Relaxed structures from a DFT study of Cu substituting for Ni at the (101) twin boundary in MnP-type NiSi

They can include metastable forms and reference structures, such as a clean host or a free molecule. Learned potentials proposed many of the starting structures, and made any amorphous part.

A periodic cell (CuNi111Si112), relaxed in r2SCAN with the first 40 atoms held:
224
Lattice="6.6893 7.5588 0 -6.6893 7.5588 0 0 0 26.6576" pbc="T T T"
Si -4.18 5.128 0.208
Si 2.509 5.129 0.208
Si -0.836 4.463 0.3
Ni -2.244 6.385 0.345
Ni 0.572 6.385 0.345
Ni 4.445 6.385 0.345
Si -0.836 12.023 0.3
Ni 0.572 13.943 0.345
Ni -2.636 4.137 1.7
Ni 0.964 4.137 1.699
Ni -2.636 11.696 1.7
Ni 0.964 11.696 1.699
Si 0.841 1.821 1.822
Ni -4.182 7.773 1.778
Ni 2.507 7.773 1.778
Si -2.514 9.378 1.822
Si 0.841 9.38 1.822
Si 4.175 9.378 1.822
Ni -0.835 7.816 1.908
Ni 5.854 7.816 1.908
Ni -0.835 4.036 24.75
Ni -0.835 11.595 24.75
Si -2.514 5.599 24.836
Si 0.841 5.6 24.835
Si 4.175 5.599 24.836
Si 0.841 13.159 24.835
Ni 2.507 3.994 24.88
Ni 2.507 11.553 24.88
Ni -5.725 7.917 24.958
Ni -2.636 7.916 24.958
Ni 0.964 7.916 24.958
Ni 4.053 7.916 24.958
Ni -2.244 2.605 26.313
Ni 0.572 2.605 26.313
Ni -2.244 10.165 26.313
Ni 0.572 10.164 26.313
Si -0.836 8.243 26.357
Si 5.853 8.243 26.357
Si -4.18 8.908 26.449
Si 2.509 8.908 26.449
Si -2.505 6.304 2.582
Si 0.833 6.302 2.583
Si 4.183 6.303 2.583
Si 0.832 13.861 2.582
Si -0.836 4.368 3.189
Si -0.836 11.927 3.189
Si 2.508 4.403 3.313
Si 2.509 11.963 3.31
Si -4.181 8.863 3.824
Si 2.509 8.861 3.825
Si -0.837 1.302 3.882
Si -0.834 8.862 3.881
Ni -2.505 2.865 4.023
Ni 0.83 2.865 4.022
Ni -2.503 10.424 4.022
Ni 0.832 10.425 4.021
Ni -4.181 6.61 4.127
Ni -0.835 6.574 4.135
Ni 2.507 6.609 4.131
Ni -0.836 14.132 4.135
Ni -5.847 8.215 5.449
Ni -2.51 8.213 5.447
Ni -0.833 4.364 5.494
Ni 2.51 4.366 5.539
Ni 0.845 8.214 5.452
Ni 4.176 8.212 5.453
Ni -0.832 11.925 5.494
Ni 2.511 11.92 5.535
Si -2.505 5.946 5.67
Si 4.185 5.948 5.677
Si 0.836 5.952 5.688
Si 0.84 13.51 5.679
Si -2.504 2.855 6.291
Si 0.832 2.86 6.29
Si -2.503 10.416 6.289
Si 0.836 10.417 6.289
Si -4.18 8.494 7.015
Si -0.83 8.486 7.017
Si 2.507 8.488 7.028
Si 5.857 8.484 7.021
Si -4.179 5.396 7.637
Si -0.836 5.391 7.624
Si 2.507 5.403 7.646
Si -0.83 12.955 7.621
Ni -5.848 6.982 7.799
Ni -2.507 6.98 7.773
Ni 0.833 6.979 7.815
Ni 4.182 6.982 7.786
Ni -0.837 3.13 7.861
Ni 2.51 3.138 7.857
Ni -0.834 10.692 7.853
Ni 2.512 10.69 7.864
Ni -2.503 4.742 9.179
Ni 0.828 4.772 9.182
Ni 4.2 4.754 9.173
Ni 0.838 12.327 9.173
Ni -0.817 0.927 9.289
Ni -4.181 8.484 9.276
Ni -0.831 8.478 9.284
Ni 2.501 8.482 9.294
Si 0.845 2.493 9.447
Si 0.834 10.045 9.447
Si -2.505 10.043 9.455
Si 4.184 10.033 9.471
Si -2.517 6.948 10.003
Si 4.19 6.968 10.031
Si -5.821 6.972 10.084
Si 0.821 6.979 10.116
Si -4.184 5.049 10.732
Si -0.833 5.053 10.742
Si 2.52 5.07 10.695
Si -0.827 12.626 10.735
Ni 0.859 3.56 11.426
Ni 0.825 11.112 11.419
Si -0.828 1.992 11.511
Ni -2.511 3.577 11.469
Si -4.169 9.525 11.501
Si -0.848 9.537 11.496
Si 2.504 9.536 11.502
Ni -2.513 11.134 11.459
Ni -4.08 7.216 11.615
Ni -0.965 7.227 11.611
Ni 2.577 7.211 11.619
Ni 5.832 7.243 11.58
Ni -4.356 4.949 12.978
Cu 2.401 4.916 12.994
Ni -0.663 4.96 12.982
Si 0.79 6.926 13.032
Ni -0.683 12.548 12.978
Si -2.516 6.401 13.15
Si 4.26 6.678 13.124
Si -5.836 6.839 13.068
Si -2.505 10.216 13.509
Si 4.166 10.257 13.513
Si 0.8 3.001 13.592
Si 0.828 10.642 13.598
Ni -0.735 1.147 13.681
Ni -4.344 8.737 13.678
Ni 2.349 8.739 13.676
Ni -0.663 8.758 13.677
Ni -0.926 3.437 15.044
Ni 2.582 3.438 15.046
Ni -0.932 11.006 15.041
Ni 2.585 11.001 15.048
Si -4.184 5.755 15.15
Si -0.837 5.75 15.15
Si 2.519 5.747 15.229
Ni -5.856 7.334 15.237
Ni 0.841 7.321 15.226
Ni -2.508 7.352 15.176
Ni 4.165 7.358 15.217
Si -0.855 13.317 15.155
Si -0.841 1.275 15.929
Si -4.184 8.834 15.923
Si -0.834 8.834 15.918
Si 2.495 8.844 15.929
Si -2.513 3.175 16.638
Si 0.828 3.194 16.554
Si -2.513 10.734 16.639
Si 0.827 10.757 16.553
Si -2.511 6.259 17.185
Si 0.828 6.266 17.215
Si 4.179 6.254 17.213
Si 0.83 13.825 17.207
Ni -0.835 4.699 17.369
Ni 2.494 4.69 17.384
Ni -0.831 12.256 17.373
Ni 2.498 12.261 17.367
Ni 0.832 0.989 17.478
Ni -2.506 8.524 17.474
Ni 0.827 8.547 17.477
Ni 4.176 8.53 17.486
Ni 0.832 3.199 18.849
Ni -4.182 6.912 18.792
Ni -0.843 6.909 18.8
Ni 2.502 6.913 18.804
Ni 5.85 6.909 18.803
Ni 0.828 10.759 18.848
Ni -2.512 3.199 18.876
Ni -2.514 10.76 18.877
Si -0.837 1.612 19.031
Si -4.185 9.176 19.017
Si -0.842 9.171 19.032
Si 2.499 9.179 19.018
Si -0.838 4.704 19.638
Si 2.501 4.709 19.646
Si -0.835 12.263 19.642
Si 2.503 12.268 19.631
Si -5.857 6.637 20.367
Si -2.51 6.633 20.366
Si 0.827 6.636 20.37
Si 4.18 6.634 20.369
Si 0.834 2.171 20.973
Si -2.51 9.726 20.983
Si 0.833 9.731 20.972
Si 4.18 9.725 20.983
Ni -4.183 8.142 21.121
Ni 2.506 8.144 21.122
Ni -2.518 4.431 21.206
Ni 0.835 4.432 21.21
Ni -0.838 8.144 21.162
Ni 5.853 8.144 21.162
Ni -2.515 11.991 21.21
Ni 0.842 11.993 21.207
Ni -0.839 2.793 22.522
Ni 2.505 2.83 22.528
Ni -0.838 10.353 22.522
Ni 2.505 10.388 22.528
Ni -5.859 6.645 22.635
Ni -2.507 6.645 22.634
Ni 0.828 6.645 22.637
Ni 4.183 6.644 22.636
Si -4.183 5.081 22.832
Si -0.841 5.081 22.777
Si 2.505 5.082 22.833
Si -0.837 12.641 22.777
Si -4.182 8.183 23.346
Si 2.507 8.182 23.346
Si -0.838 8.147 23.468
Si 5.852 8.147 23.468
Si 0.831 2.523 24.074
Si -2.507 10.083 24.075
Si 0.831 10.081 24.075
Si 4.182 10.082 24.075

A periodic cell (CuNi111Si112), relaxed in r2SCAN with the first 40 atoms held:
224
Lattice="6.6893 7.5588 0 -6.6893 7.5588 0 0 0 26.6576" pbc="T T T"
Si -4.18 5.128 0.208
Si 2.509 5.129 0.208
Si -0.836 4.463 0.3
Ni -2.244 6.385 0.345
Ni 0.572 6.385 0.345
Ni 4.445 6.385 0.345
Si -0.836 12.023 0.3
Ni 0.572 13.943 0.345
Ni -2.636 4.137 1.7
Ni 0.964 4.137 1.699
Ni -2.636 11.696 1.7
Ni 0.964 11.696 1.699
Si 0.841 1.821 1.822
Ni -4.182 7.773 1.778
Ni 2.507 7.773 1.778
Si -2.514 9.378 1.822
Si 0.841 9.38 1.822
Si 4.175 9.378 1.822
Ni -0.835 7.816 1.908
Ni 5.854 7.816 1.908
Ni -0.835 4.036 24.75
Ni -0.835 11.595 24.75
Si -2.514 5.599 24.836
Si 0.841 5.6 24.835
Si 4.175 5.599 24.836
Si 0.841 13.159 24.835
Ni 2.507 3.994 24.88
Ni 2.507 11.553 24.88
Ni -5.725 7.917 24.958
Ni -2.636 7.916 24.958
Ni 0.964 7.916 24.958
Ni 4.053 7.916 24.958
Ni -2.244 2.605 26.313
Ni 0.572 2.605 26.313
Ni -2.244 10.165 26.313
Ni 0.572 10.164 26.313
Si -0.836 8.243 26.357
Si 5.853 8.243 26.357
Si -4.18 8.908 26.449
Si 2.509 8.908 26.449
Si -2.508 6.304 2.582
Si 0.831 6.302 2.582
Si 4.183 6.303 2.583
Si 0.83 13.861 2.583
Si -0.838 4.368 3.187
Si -0.837 11.926 3.191
Si 2.507 4.404 3.311
Si 2.507 11.963 3.311
Si -4.185 8.862 3.824
Si 2.507 8.861 3.825
Si -0.839 1.302 3.882
Si -0.838 8.862 3.881
Ni -2.507 2.865 4.023
Ni 0.827 2.866 4.021
Ni -2.507 10.424 4.022
Ni 0.83 10.424 4.022
Ni -4.186 6.61 4.129
Ni -0.839 6.574 4.133
Ni 2.506 6.609 4.129
Ni -0.837 14.132 4.137
Ni -2.519 8.213 5.447
Ni 0.841 8.215 5.449
Ni -0.838 4.363 5.492
Ni 2.505 4.365 5.535
Ni -5.852 8.214 5.452
Ni 4.174 8.212 5.453
Ni -0.836 11.926 5.498
Ni 2.507 11.922 5.536
Si -2.509 5.946 5.67
Si 4.18 5.948 5.677
Si 0.831 5.951 5.679
Si 0.835 13.511 5.688
Si -2.509 2.855 6.291
Si 0.828 2.858 6.289
Si -2.512 10.416 6.289
Si 0.832 10.418 6.291
Si -4.188 8.492 7.021
Si -0.838 8.489 7.01
Si 2.503 8.49 7.026
Si 5.854 8.483 7.024
Si -4.185 5.398 7.638
Si -0.842 5.388 7.622
Si 2.498 5.405 7.635
Si -0.839 12.954 7.633
Ni -5.857 6.979 7.815
Ni -2.513 6.981 7.773
Ni 0.823 6.982 7.799
Ni 4.177 6.982 7.787
Ni -0.842 3.128 7.859
Ni 2.502 3.137 7.858
Ni -0.843 10.694 7.852
Ni 2.507 10.692 7.866
Ni -2.509 4.742 9.179
Ni 0.831 4.769 9.173
Ni 4.164 4.755 9.173
Ni 0.842 12.331 9.182
Ni -4.187 8.479 9.285
Ni -0.839 8.484 9.275
Ni 2.489 8.487 9.289
Ni 5.86 8.481 9.294
Si 0.836 2.486 9.448
Si 0.824 10.052 9.447
Si -2.514 10.044 9.455
Si 4.178 10.032 9.47
Si -2.501 6.948 10.003
Si 4.171 6.969 10.032
Si -5.841 6.978 10.117
Si 0.799 6.974 10.083
Si -4.183 5.052 10.741
Si -0.833 5.051 10.733
Si 2.499 5.067 10.734
Si -0.848 12.631 10.695
Ni 0.842 3.553 11.42
Ni 0.809 11.119 11.426
Si -0.837 1.976 11.502
Ni -2.509 3.577 11.468
Si -4.174 9.538 11.496
Si -0.853 9.525 11.501
Si 2.495 9.552 11.511
Ni -2.508 11.135 11.459
Ni -4.054 7.226 11.61
Ni -0.94 7.218 11.616
Ni 2.526 7.244 11.578
Ni 5.783 7.211 11.621
Ni -0.662 4.949 12.979
Ni -4.354 4.96 12.981
Ni 2.353 4.99 12.977
Si -5.808 6.925 13.033
Cu -0.732 12.474 12.995
Si 4.096 6.68 13.124
Si 0.817 6.84 13.068
Si -2.504 6.402 13.15
Si -2.514 10.218 13.509
Si 4.194 10.257 13.512
Si 0.843 3.083 13.599
Si 0.873 10.56 13.592
Ni -0.676 1.18 13.676
Ni -0.675 8.738 13.678
Ni 2.408 8.705 13.681
Ni -4.355 8.758 13.677
Ni -0.915 3.442 15.047
Ni 2.603 3.447 15.043
Ni -0.91 10.998 15.044
Ni 2.598 10.996 15.045
Si -4.185 5.75 15.15
Si -0.837 5.755 15.151
Si 2.523 5.759 15.154
Ni -5.861 7.321 15.226
Ni 0.835 7.335 15.237
Ni -2.512 7.353 15.177
Ni 4.195 7.358 15.217
Si -0.85 13.305 15.23
Si -0.823 1.286 15.929
Si -4.183 8.834 15.919
Si -0.833 8.835 15.923
Si 2.513 8.833 15.929
Si -2.503 3.175 16.639
Si 0.843 3.198 16.553
Si -2.503 10.734 16.639
Si 0.842 10.753 16.554
Si -2.506 6.26 17.185
Si 0.84 6.267 17.207
Si 4.182 6.255 17.213
Si 0.842 13.825 17.215
Ni -0.826 4.702 17.368
Ni 2.503 4.697 17.372
Ni -0.822 12.249 17.385
Ni 2.507 12.259 17.369
Ni 0.843 0.988 17.477
Ni -2.507 8.525 17.474
Ni 0.837 8.548 17.478
Ni 4.188 8.53 17.486
Ni 0.838 3.201 18.848
Ni -4.176 6.913 18.796
Ni -0.837 6.909 18.797
Ni 2.509 6.912 18.799
Ni 5.857 6.91 18.808
Ni 0.835 10.758 18.849
Ni -2.507 3.199 18.876
Ni -2.504 10.76 18.876
Si -0.83 1.613 19.031
Si -4.178 9.179 19.018
Si -0.835 9.168 19.03
Si 2.506 9.179 19.018
Si -0.832 4.704 19.636
Si 2.507 4.71 19.636
Si 2.509 12.268 19.634
Si -0.83 12.262 19.651
Si -5.851 6.636 20.37
Si -2.503 6.634 20.367
Si 0.832 6.637 20.367
Si 4.186 6.634 20.369
Si 0.838 2.172 20.972
Si -2.504 9.726 20.983
Si 0.838 9.73 20.974
Si 4.184 9.725 20.983
Ni -4.178 8.143 21.12
Ni 2.51 8.142 21.12
Ni -2.511 4.431 21.206
Ni 0.841 4.434 21.207
Ni -0.834 8.144 21.163
Ni 5.857 8.145 21.163
Ni -2.515 11.991 21.21
Ni 0.848 11.991 21.21
Ni -0.836 2.793 22.522
Ni -4.182 10.389 22.528
Ni -0.835 10.353 22.522
Ni 2.509 10.388 22.528
Ni -5.856 6.645 22.637
Ni -2.503 6.645 22.634
Ni 0.831 6.645 22.635
Ni 4.186 6.644 22.636
Si -4.179 5.081 22.833
Si -0.837 5.081 22.776
Si 2.507 5.082 22.833
Si -0.835 12.641 22.777
Si -4.181 8.183 23.346
Si 2.508 8.182 23.346
Si -0.836 8.147 23.468
Si 5.854 8.147 23.468
Si 0.833 2.523 24.075
Si -2.506 10.083 24.075
Si 0.833 10.081 24.075
Si 4.184 10.082 24.075

A periodic cell (CuNi111Si112), relaxed in r2SCAN with the first 40 atoms held:
224
Lattice="6.6893 7.5588 0 -6.6893 7.5588 0 0 0 26.6576" pbc="T T T"
Si -4.18 5.128 0.208
Si 2.509 5.129 0.208
Si -0.836 4.463 0.3
Ni -2.244 6.385 0.345
Ni 0.572 6.385 0.345
Ni 4.445 6.385 0.345
Si -0.836 12.023 0.3
Ni 0.572 13.943 0.345
Ni -2.636 4.137 1.7
Ni 0.964 4.137 1.699
Ni -2.636 11.696 1.7
Ni 0.964 11.696 1.699
Si 0.841 1.821 1.822
Ni -4.182 7.773 1.778
Ni 2.507 7.773 1.778
Si -2.514 9.378 1.822
Si 0.841 9.38 1.822
Si 4.175 9.378 1.822
Ni -0.835 7.816 1.908
Ni 5.854 7.816 1.908
Ni -0.835 4.036 24.75
Ni -0.835 11.595 24.75
Si -2.514 5.599 24.836
Si 0.841 5.6 24.835
Si 4.175 5.599 24.836
Si 0.841 13.159 24.835
Ni 2.507 3.994 24.88
Ni 2.507 11.553 24.88
Ni -5.725 7.917 24.958
Ni -2.636 7.916 24.958
Ni 0.964 7.916 24.958
Ni 4.053 7.916 24.958
Ni -2.244 2.605 26.313
Ni 0.572 2.605 26.313
Ni -2.244 10.165 26.313
Ni 0.572 10.164 26.313
Si -0.836 8.243 26.357
Si 5.853 8.243 26.357
Si -4.18 8.908 26.449
Si 2.509 8.908 26.449
Si -2.506 6.303 2.584
Si 0.832 6.301 2.585
Si 4.183 6.303 2.584
Si 0.831 13.861 2.585
Si -0.836 4.367 3.193
Si -0.836 11.926 3.194
Si 2.507 4.402 3.316
Si 2.507 11.962 3.315
Si -4.182 8.861 3.828
Si 2.507 8.86 3.829
Si -0.836 1.301 3.885
Si -0.837 8.861 3.884
Ni -2.505 2.865 4.026
Ni 0.83 2.865 4.027
Ni -2.505 10.424 4.028
Ni 0.829 10.424 4.027
Ni -4.184 6.61 4.133
Ni -0.837 6.574 4.139
Ni 2.506 6.609 4.134
Ni -0.837 14.132 4.14
Ni -0.835 4.366 5.501
Ni 2.508 4.364 5.545
Ni -5.846 8.216 5.461
Ni -2.514 8.213 5.457
Ni 0.84 8.216 5.461
Ni 4.175 8.211 5.455
Ni -0.834 11.924 5.504
Ni 2.508 11.924 5.543
Si -2.507 5.947 5.679
Si 4.182 5.946 5.681
Si 0.835 5.955 5.692
Si 0.836 13.514 5.692
Si -2.507 2.854 6.291
Si 0.83 2.861 6.3
Si -2.507 10.414 6.297
Si 0.834 10.419 6.3
Si -4.183 8.493 7.034
Si -0.835 8.488 7.03
Si 2.506 8.492 7.032
Si 5.855 8.486 7.028
Si -4.181 5.401 7.645
Si -0.839 5.393 7.631
Si 2.507 5.401 7.65
Si -0.838 12.952 7.636
Ni -5.857 6.981 7.826
Ni -2.509 6.984 7.788
Ni 0.832 6.981 7.826
Ni 4.18 6.981 7.784
Ni -0.848 3.131 7.867
Ni 2.509 3.137 7.876
Ni -0.84 10.693 7.871
Ni 2.517 10.694 7.871
Ni -2.507 4.735 9.195
Ni 4.182 4.728 9.217
Ni 0.827 4.77 9.184
Ni 0.843 12.329 9.185
Ni -4.184 8.48 9.305
Ni -0.833 8.48 9.305
Ni 2.513 8.483 9.3
Ni 5.849 8.482 9.301
Si 0.828 2.483 9.436
Si 0.842 10.042 9.436
Si -2.509 10.034 9.475
Si 4.181 10.048 9.507
Si -2.508 6.932 10.016
Si 4.181 6.937 10.014
Si -5.849 6.989 10.132
Si 0.829 6.989 10.132
Si -4.188 5.03 10.745
Si -0.829 5.031 10.745
Si 2.475 5.077 10.732
Si -0.803 12.638 10.732
Ni 0.854 3.523 11.419
Ni 0.814 11.082 11.418
Si -0.841 1.973 11.508
Si -4.202 9.487 11.51
Si -0.818 9.486 11.51
Si 2.509 9.533 11.508
Ni -2.51 3.578 11.559
Ni -4.055 7.19 11.633
Ni -0.964 7.19 11.634
Ni 2.635 7.217 11.628
Ni 5.725 7.218 11.629
Cu -2.509 11.183 11.639
Ni -0.564 4.947 12.984
Ni 2.242 4.967 12.981
Si -5.861 6.872 13.029
Si 0.843 6.872 13.029
Ni -0.571 12.525 12.981
Ni 2.234 12.507 12.984
Si -2.51 6.166 13.112
Si 4.179 6.235 13.128
Si 4.18 9.994 13.541
Si 0.838 3.102 13.631
Si -2.509 9.834 13.633
Si 0.834 10.661 13.631
Ni -0.574 1.179 13.674
Ni -4.479 8.718 13.676
Ni -0.539 8.718 13.677
Ni 2.246 8.738 13.674
Ni -0.962 3.428 15.029
Ni 2.638 3.421 15.026
Ni -0.966 10.98 15.024
Ni 2.633 10.987 15.03
Si -4.182 5.746 15.149
Si -0.839 5.746 15.15
Ni -2.509 7.36 15.08
Ni 4.18 7.353 15.114
Si 2.52 5.738 15.155
Ni -5.865 7.3 15.239
Ni 0.846 7.3 15.239
Si -0.85 13.296 15.155
Si -0.834 1.265 15.915
Si -4.19 8.812 15.918
Si -0.827 8.813 15.918
Si 2.506 8.823 15.916
Si 0.838 3.198 16.523
Si 0.833 10.757 16.523
Si -2.508 3.164 16.644
Si -2.507 10.715 16.644
Si -2.508 6.267 17.147
Si 0.84 6.26 17.217
Si 4.181 6.263 17.163
Si 0.832 13.819 17.217
Ni -0.833 4.702 17.353
Ni 2.508 4.696 17.358
Ni -0.835 12.255 17.359
Ni 2.506 12.262 17.353
Ni 0.832 0.989 17.47
Ni -2.507 8.511 17.461
Ni 0.838 8.548 17.47
Ni 4.182 8.515 17.464
Ni 0.834 3.2 18.83
Ni -4.176 6.912 18.783
Ni -0.842 6.908 18.787
Ni 2.514 6.912 18.786
Ni 5.846 6.909 18.79
Ni 0.832 10.758 18.83
Ni -2.509 3.201 18.872
Ni -2.509 10.758 18.872
Si -0.837 1.611 19.023
Si -4.184 9.176 19.009
Si -0.836 9.168 19.023
Si 2.506 9.178 19.01
Si -0.834 4.705 19.627
Si 2.506 4.71 19.627
Si -0.834 12.263 19.631
Si 2.506 12.27 19.622
Si -5.856 6.638 20.357
Si -2.506 6.632 20.361
Si 0.832 6.638 20.357
Si 4.183 6.632 20.364
Si 0.835 2.174 20.964
Si -2.507 9.724 20.977
Si 0.836 9.732 20.964
Si 4.182 9.725 20.977
Ni -4.181 8.142 21.113
Ni 2.508 8.143 21.114
Ni -2.514 4.431 21.201
Ni 0.841 4.434 21.197
Ni -0.834 8.143 21.155
Ni 5.855 8.144 21.156
Ni -2.514 11.989 21.202
Ni 0.843 11.993 21.197
Ni -0.836 2.793 22.518
Ni -4.183 10.388 22.524
Ni -0.836 10.352 22.518
Ni 2.506 10.388 22.524
Ni -5.859 6.644 22.63
Ni -2.505 6.643 22.629
Ni 0.83 6.644 22.629
Ni 4.185 6.643 22.631
Si -4.182 5.08 22.829
Si -0.837 5.08 22.773
Si 2.507 5.08 22.829
Si -0.836 12.639 22.773
Si -4.182 8.181 23.342
Si 2.507 8.181 23.342
Si -0.836 8.146 23.463
Si 5.853 8.146 23.464
Si 0.832 2.522 24.073
Si -2.506 10.082 24.073
Si 0.832 10.081 24.073
Si 4.184 10.082 24.073

A periodic cell (CuNi111Si112), relaxed in r2SCAN with the first 40 atoms held:
224
Lattice="6.6893 7.5588 0 -6.6893 7.5588 0 0 0 26.6576" pbc="T T T"
Si -4.18 5.128 0.208
Si 2.509 5.129 0.208
Si -0.836 4.463 0.3
Ni -2.244 6.385 0.345
Ni 0.572 6.385 0.345
Ni 4.445 6.385 0.345
Si -0.836 12.023 0.3
Ni 0.572 13.943 0.345
Ni -2.636 4.137 1.7
Ni 0.964 4.137 1.699
Ni -2.636 11.696 1.7
Ni 0.964 11.696 1.699
Si 0.841 1.821 1.822
Ni -4.182 7.773 1.778
Ni 2.507 7.773 1.778
Si -2.514 9.378 1.822
Si 0.841 9.38 1.822
Si 4.175 9.378 1.822
Ni -0.835 7.816 1.908
Ni 5.854 7.816 1.908
Ni -0.835 4.036 24.75
Ni -0.835 11.595 24.75
Si -2.514 5.599 24.836
Si 0.841 5.6 24.835
Si 4.175 5.599 24.836
Si 0.841 13.159 24.835
Ni 2.507 3.994 24.88
Ni 2.507 11.553 24.88
Ni -5.725 7.917 24.958
Ni -2.636 7.916 24.958
Ni 0.964 7.916 24.958
Ni 4.053 7.916 24.958
Ni -2.244 2.605 26.313
Ni 0.572 2.605 26.313
Ni -2.244 10.165 26.313
Ni 0.572 10.164 26.313
Si -0.836 8.243 26.357
Si 5.853 8.243 26.357
Si -4.18 8.908 26.449
Si 2.509 8.908 26.449
Si -2.506 6.303 2.584
Si 0.831 6.301 2.584
Si 4.182 6.303 2.584
Si 0.831 13.861 2.584
Si -0.836 4.366 3.194
Si -0.837 11.926 3.192
Si 2.507 4.402 3.316
Si 2.508 11.961 3.314
Si -4.182 8.86 3.827
Si 2.507 8.86 3.828
Si -0.837 1.301 3.884
Si -0.837 8.859 3.884
Ni -2.505 2.864 4.026
Ni 0.83 2.864 4.026
Ni -2.505 10.423 4.026
Ni 0.83 10.424 4.024
Ni -4.183 6.609 4.132
Ni -0.836 6.572 4.139
Ni 2.505 6.608 4.133
Ni -0.837 14.132 4.138
Ni -0.833 4.364 5.504
Ni 2.508 4.363 5.545
Ni -5.848 8.214 5.459
Ni -2.514 8.21 5.456
Ni 0.842 8.212 5.458
Ni 4.175 8.21 5.456
Ni -0.834 11.923 5.5
Ni 2.508 11.922 5.542
Si -2.507 5.944 5.678
Si 4.182 5.944 5.678
Si 0.836 5.952 5.695
Si 0.836 13.513 5.689
Si -2.509 2.853 6.293
Si 0.832 2.859 6.299
Si -2.504 10.411 6.293
Si 0.832 10.416 6.294
Si -4.184 8.489 7.029
Si -0.832 8.483 7.026
Si 2.503 8.489 7.031
Si 5.855 8.484 7.025
Si -4.187 5.4 7.643
Si -0.835 5.39 7.637
Si -0.833 12.95 7.629
Si 2.504 5.397 7.65
Ni -5.857 6.981 7.825
Ni -2.509 6.98 7.784
Ni 0.833 6.975 7.828
Ni 4.179 6.979 7.783
Ni -0.848 3.131 7.868
Ni 2.518 3.134 7.872
Ni -0.839 10.688 7.864
Ni 2.508 10.691 7.869
Ni -2.519 4.735 9.188
Ni 0.836 4.76 9.21
Ni -2.495 12.294 9.188
Ni 0.835 12.325 9.186
Ni -4.181 8.476 9.3
Ni -0.825 8.477 9.299
Ni 2.498 8.478 9.299
Ni 5.854 8.476 9.3
Si 0.835 2.465 9.405
Si 0.835 10.043 9.445
Si -2.499 10.042 9.488
Si 4.171 10.042 9.488
Si -2.512 6.948 10.012
Si 4.185 6.949 10.011
Si -5.855 6.965 10.13
Si 0.835 6.971 10.138
Si -4.186 5.03 10.744
Si -0.871 5.076 10.732
Si 2.544 5.075 10.732
Si -0.831 12.591 10.744
Cu 0.835 3.546 11.438
Ni 0.834 11.084 11.424
Si -0.893 1.923 11.496
Ni -2.502 3.564 11.544
Si -4.127 9.482 11.496
Si -0.842 9.523 11.508
Si 2.511 9.524 11.509
Ni -2.517 11.123 11.544
Ni -4.058 7.188 11.632
Ni -0.964 7.209 11.634
Ni 2.636 7.209 11.633
Ni 5.728 7.189 11.633
Ni -0.578 4.943 12.98
Ni 2.248 4.944 12.979
Si -5.854 6.865 13.039
Si 0.836 6.87 13.035
Ni -0.582 12.507 12.986
Ni 2.252 12.508 12.985
Si -2.508 6.209 13.123
Si 4.178 6.209 13.123
Si -2.503 10.002 13.542
Si 4.174 10.002 13.542
Si 0.836 10.653 13.631
Ni -0.564 1.193 13.666
Si 0.836 3.111 13.717
Ni -0.573 8.733 13.676
Ni 2.245 8.733 13.676
Ni -4.454 8.751 13.665
Ni -0.983 3.436 15.037
Ni 2.655 3.435 15.039
Ni -0.96 10.988 15.033
Ni 2.631 10.988 15.034
Ni -2.512 7.352 15.103
Ni 4.183 7.352 15.103
Si -4.181 5.746 15.153
Si -0.845 5.748 15.155
Si 2.514 5.749 15.154
Ni -5.855 7.315 15.237
Ni 0.835 7.305 15.239
Si -0.839 13.304 15.153
Si -0.836 1.266 15.913
Si -4.182 8.824 15.913
Si -0.832 8.821 15.916
Si 2.504 8.82 15.916
Si 0.835 3.206 16.527
Si 0.835 10.756 16.529
Si -2.517 3.162 16.654
Si -2.499 10.721 16.654
Si -2.512 6.267 17.159
Si 0.836 6.262 17.218
Si 4.185 6.267 17.159
Si 0.836 13.829 17.216
Ni -0.837 4.704 17.359
Ni 2.51 4.704 17.359
Ni -0.828 12.263 17.36
Ni 2.501 12.263 17.36
Ni 0.835 0.998 17.466
Ni -2.507 8.516 17.465
Ni 0.835 8.548 17.47
Ni 4.182 8.516 17.465
Ni 0.833 3.203 18.833
Ni -4.177 6.916 18.786
Ni -0.843 6.91 18.791
Ni 2.514 6.914 18.786
Ni 5.847 6.913 18.791
Ni 0.833 10.76 18.834
Ni -2.512 3.203 18.878
Ni -2.507 10.762 18.878
Si -0.836 1.614 19.024
Si -4.184 9.181 19.01
Si -0.835 9.17 19.025
Si 2.505 9.178 19.012
Si -0.835 4.707 19.632
Si 2.507 4.713 19.627
Si -0.832 12.267 19.632
Si 2.504 12.273 19.628
Si -5.857 6.64 20.36
Si -2.507 6.634 20.364
Si 0.833 6.64 20.358
Si 4.183 6.634 20.364
Si 0.836 2.175 20.965
Si -2.506 9.725 20.98
Si 0.836 9.734 20.967
Si 4.182 9.725 20.98
Ni -4.181 8.144 21.115
Ni 2.508 8.143 21.116
Ni -2.515 4.432 21.203
Ni 0.842 4.436 21.198
Ni -0.834 8.144 21.157
Ni 5.855 8.146 21.156
Ni -2.514 11.991 21.203
Ni 0.842 11.995 21.2
Ni -0.836 2.794 22.519
Ni -4.183 10.389 22.525
Ni -0.836 10.353 22.52
Ni 2.506 10.388 22.526
Ni -5.859 6.645 22.631
Ni -2.505 6.644 22.631
Ni 0.83 6.644 22.631
Ni 4.185 6.644 22.631
Si -4.182 5.081 22.83
Si -0.837 5.081 22.774
Si 2.507 5.081 22.829
Si -0.837 12.64 22.774
Si -4.182 8.182 23.343
Si 2.507 8.181 23.343
Si -0.836 8.146 23.465
Si 5.853 8.147 23.464
Si 0.832 2.522 24.073
Si -2.506 10.082 24.074
Si 0.832 10.081 24.073
Si 4.184 10.083 24.074
